Computed properties of NaMgHBr2 (Pmmm)

This crystal was modelled from NaMgHCl2 (P2/m; itself a randomly generated crystal) by replacing Cl by Br.

How was it computed?
Structure relaxed by PBEsol in the program GPAW. Also run on that structure: the hybrid PBEsol0 (VASP) and r2SCAN (VASP). Relaxed separately: the machine-learned potential MACE-MPA-0.

Computing times, on virtual CPUs of a shared server
Method | k-points | One run
PBEsol (GPAW) | 7×7×4 | 48 s on 2 CPUs
r2SCAN (VASP) | 7×7×4 | not given
PBEsol0 (VASP) | 4×4×2 | not given
MACE-MPA-0 | n/a | under 1 s on 1 CPU
One run is the wall time to compute the 5-atom cell from scratch, at fixed geometry with those k-points, plus any analysis of its bands, orbitals and charges, which differs between methods.

A machine-learned potential finds that this structure, once disturbed, distorts and gains at least 29 meV per atom. The PBEsol0 k-mesh misses a band edge, which was reached by a step of 0.20 eV along the PBEsol bands. The formation energy's elemental references include the Br2 molecule. In PBEsol, the valence edge lies off the points of symmetry and was only roughly located, which at times puts the hole mass 10% or more off.

Where are the atoms?
The crystal is orthorhombic, Pmmm (No. 47), with a = 3.710 Å, b = 3.761 Å, c = 7.443 Å. Its sites are H 1e (0, 1/2, 0); Na 1g (0, 1/2, 1/2); Mg 1f (1/2, 1/2, 0); Br 2s (1/2, 0, 0.267). Mg has 4 Br at 2.74 and 2 H at 1.86 Å.

What is known of its stability?
At 0 K, MACE-MPA-0 finds it unstable against strain.

What does the calculation predict?
Band gap (eV): PBEsol gives 3.51, PBEsol0 gives 5.41, r2SCAN gives 4.43
Formation energy (eV/atom): PBEsol gives −1.150, MACE-MPA-0 gives −1.159
Volume per atom (Å³): PBEsol gives 20.77, MACE-MPA-0 gives 21.50
Harmonic-mean electron mass (m_e): PBEsol gives 0.363, r2SCAN gives 0.383
Harmonic-mean hole mass (m_e): PBEsol gives 1.17, r2SCAN gives 1.21

In PBEsol the gap is indirect; the valence edge is mainly Br p and H s; the conduction edge is mainly Br s and Na s.